Relaxed structures from a DFT study of the aqueous equilibrium [Ba(H2O)9]²⁺ + C2O4²⁻ ⇌ [Ba(C2O4)(H2O)8] + H2O; ligand, in any protonation state: oxalate

They can include metastable forms and fragments. Learned potentials proposed many of the starting structures.

A dissolved species (1 Ba, 2 C, 16 H and 12 O atoms, singlet), relaxed in B3LYP-D4 in a continuum of water:
31
pbc="F F F"
Ba 0.027 0.41 -0.421
O -1.319 0.12 1.985
C -0.695 -0.198 3.035
O -0.001 0.582 3.738
C -0.742 -1.689 3.448
O -1.258 -1.988 4.545
O -0.233 -2.505 2.613
O 1.763 -1.294 1.095
O 1.006 -1.331 -2.424
O 1.138 2.039 1.666
O -1.388 2.902 -0.566
O -1.115 -2.306 -0.014
O -2.687 -0.281 -1.099
O -0.53 1.629 -2.985
O 2.427 1.542 -1.375
H 2.281 -1.946 0.602
H 1.144 -1.823 1.653
H 0.892 -2.292 -2.359
H 0.888 -1.131 -3.365
H 0.776 1.649 2.498
H 2.098 2.059 1.794
H -1.051 3.732 -0.195
H -1.284 2.99 -1.531
H -0.864 -2.45 0.929
H -0.762 -3.069 -0.495
H -3.045 -0.35 -1.997
H -2.508 -1.201 -0.819
H -1.177 1.256 -3.604
H 0.188 1.96 -3.547
H 3.083 1.916 -0.766
H 2.95 1.068 -2.04

A dissolved species (1 Ba, 2 C, 14 H and 11 O atoms, singlet), relaxed in B3LYP-D4 in a continuum of water:
28
pbc="F F F"
Ba 0.081 0.238 0.154
O -1.015 -0.138 -2.513
C -2.124 -0.449 -1.995
O -2.605 0.099 -0.963
C -2.881 -1.648 -2.594
O -3.781 -1.428 -3.436
O -2.511 -2.782 -2.165
O -0.542 -2.504 -0.309
O 2.236 0.009 -1.642
O 2.04 1.7 1.566
O -0.065 2.788 -1.076
O -0.405 -1.002 2.713
O -1.349 1.992 1.834
O 2.021 -1.555 1.368
H -0.775 -3.015 0.48
H -1.263 -2.693 -0.968
H 3.159 0.105 -1.361
H 2.202 0.411 -2.524
H 1.933 2.653 1.713
H 2.986 1.582 1.387
H -0.201 2.818 -2.036
H 0.59 3.481 -0.898
H 0.49 -1.393 2.712
H -0.459 -0.492 3.535
H -1.565 2.897 1.56
H -1.251 2.039 2.797
H 2.895 -1.277 1.68
H 2.16 -2.434 0.982

A dissolved species (1 Ba, 2 C, 12 H and 10 O atoms, singlet), relaxed in B3LYP-D4 in a continuum of water:
25
pbc="F F F"
Ba 0.121 0.149 -0.44
O -0.521 1.294 2.189
C 0.504 0.702 2.628
O 1.581 0.569 1.978
C 0.398 -0.01 3.988
O 0.672 0.635 5.026
O 0.032 -1.222 3.928
O -2.652 0.309 -0.803
O -0.532 -2.168 -1.869
O 0.488 0.667 -3.189
O 2.788 -0.411 -1.03
O -0.177 2.902 -0.763
O -0.417 -1.968 1.355
H -3.197 0.949 -0.319
H -3.207 -0.483 -0.88
H -0.594 -3.063 -1.501
H -0.418 -2.293 -2.823
H 1.207 1.244 -3.493
H -0.267 0.901 -3.751
H 3.462 -0.598 -0.359
H 3.134 -0.794 -1.85
H -0.474 3.494 -0.055
H -0.365 3.379 -1.586
H -1.277 -2.411 1.297
H -0.287 -1.772 2.323

A dissolved species (1 Ba, 2 C, 10 H and 9 O atoms, singlet), relaxed in B3LYP-D4 in a continuum of water:
22
pbc="F F F"
Ba 0.32 -0.16 0.266
O -2.101 -1.289 0.69
C -2.985 -1.439 -0.205
O -4.104 -1.969 -0.05
C -2.62 -0.9 -1.649
O -1.495 -0.325 -1.76
O -3.447 -1.074 -2.565
O -0.09 0.104 3.011
O 1.994 -2.365 0.002
O 2.586 1.348 1.012
O -0.325 2.538 0.021
O 1.15 0.117 -2.458
H -0.931 -0.083 3.458
H -1.13 2.854 -0.417
H 2.297 -2.955 0.71
H 1.501 0.922 -2.869
H 2.78 2.238 0.678
H 0.222 0.058 -2.756
H 2.628 -2.492 -0.721
H 3.443 0.998 1.302
H 0.411 0.651 3.635
H -0.102 3.226 0.667

A dissolved species with 12 outer waters (1 Ba, 2 C, 40 H and 24 O atoms, singlet), relaxed in B3LYP-D4 in a continuum of water:
67
pbc="F F F"
Ba -0.245 0.731 -0.59
O -1.461 0.722 1.997
C -0.712 0.627 3.015
O -0.028 1.556 3.508
C -0.583 -0.776 3.638
O -1.538 -1.215 4.321
O 0.498 -1.381 3.375
O 1.76 -0.446 1.149
O 1.64 -0.803 -2.096
O 0.674 2.833 1.174
O -1.335 3.309 -1.47
O -0.926 -2.064 -0.122
O -2.945 -0.03 -1.35
O -0.727 1.083 -3.519
O 2.149 1.978 -1.624
H 2.108 -1.24 0.682
H 1.341 -0.801 1.974
H 1.994 -1.557 -1.578
H 1.162 -1.188 -2.867
H 0.522 2.497 2.09
H 1.64 2.991 1.078
H -1.305 3.981 -0.748
H -0.671 3.592 -2.132
H -1.721 -1.988 0.451
H -0.408 -2.831 0.219
H -3.276 0.688 -1.933
H -2.836 -0.819 -1.922
H -1.66 1.368 -3.572
H -0.209 1.896 -3.702
H 2.721 2.344 -0.908
H 2.538 1.133 -1.909
O -2.059 -2.426 -2.549
H -2.572 -3.244 -2.611
H -1.616 -2.445 -1.66
O -2.035 -3.905 4.482
H -1.854 -2.93 4.488
H -2.119 -4.151 5.415
O 3.376 3.009 0.584
H 3.991 3.753 0.666
H 3.739 2.271 1.143
O 0.574 -4.203 0.742
H 0.545 -4.253 1.74
H 0.328 -5.081 0.415
O 0.544 -4.094 3.413
H -0.35 -4.264 3.786
H 0.599 -3.105 3.462
O 3.972 0.849 2.06
H 3.186 0.334 1.737
H 4.744 0.33 1.791
O -0.037 -1.49 -4.207
H -0.294 -0.543 -4.128
H -0.747 -1.953 -3.708
O 0.72 3.443 -3.381
H 1.409 3.019 -2.812
H 1.184 4.032 -3.994
O -3.299 2.176 -2.934
H -2.737 2.771 -2.378
H -4.025 2.716 -3.281
O -1.035 4.889 0.747
H -0.333 4.23 0.984
H -0.568 5.726 0.608
O 2.563 -2.682 -0.279
H 3.445 -3.072 -0.197
H 1.924 -3.351 0.074
O -3.247 -1.206 1.197
H -3.415 -0.794 0.325
H -2.66 -0.544 1.634

A dissolved species with 12 outer waters (1 Ba, 2 C, 34 H and 21 O atoms, singlet), relaxed in B3LYP-D4 in a continuum of water:
58
pbc="F F F"
Ba 0.44 -0.37 0.696
O -2.129 -1.112 1.225
C -3.075 -1.079 0.382
O -4.262 -1.383 0.614
C -2.69 -0.616 -1.073
O -1.498 -0.229 -1.238
O -3.58 -0.668 -1.947
O 0.784 -0.02 3.459
O 1.638 -2.846 1.149
O 3.244 0.315 1.261
O 0.964 2.38 0.659
O 2.03 -0.45 -1.676
H 0.055 -0.032 4.13
H 0.352 3.006 0.197
H 2.092 -2.738 2.017
H 2.567 0.366 -1.629
H 3.545 0.792 0.463
H 1.411 -0.314 -2.435
H 2.345 -2.937 0.468
H 3.905 -0.375 1.425
H 1.28 0.819 3.584
H 1.222 2.762 1.517
O -0.606 3.762 -1.048
H -0.545 4.728 -1.083
H -0.054 3.438 -1.808
O -6.556 -1.395 -0.901
H -5.695 -1.368 -0.419
H -7.21 -1.615 -0.221
O 3.106 2.076 -1.012
H 3.772 2.779 -1.016
H 2.404 2.352 -0.371
O 3.321 -2.8 -1.053
H 4.259 -2.609 -0.903
H 2.932 -1.948 -1.365
O -1.134 -0.774 -5.704
H -1.111 -1.74 -5.777
H -2.036 -0.561 -5.347
O 0.047 0.182 -3.409
H -0.3 -0.195 -4.253
H -0.652 0.03 -2.724
O 2.516 -2.167 3.698
H 1.935 -1.368 3.7
H 3.418 -1.821 3.759
O 1.027 2.712 -2.98
H 1.815 2.507 -2.44
H 0.652 1.828 -3.21
O -3.458 0.024 -4.558
H -4.29 -0.329 -4.909
H -3.459 -0.222 -3.594
O -2.709 -1.951 3.721
H -2.549 -1.654 2.784
H -3.67 -1.915 3.835
O 2.417 2.196 3.126
H 3.07 2.547 3.75
H 2.911 1.585 2.532
O -1.296 -0.166 5.198
H -1.05 -0.593 6.033
H -1.86 -0.831 4.722
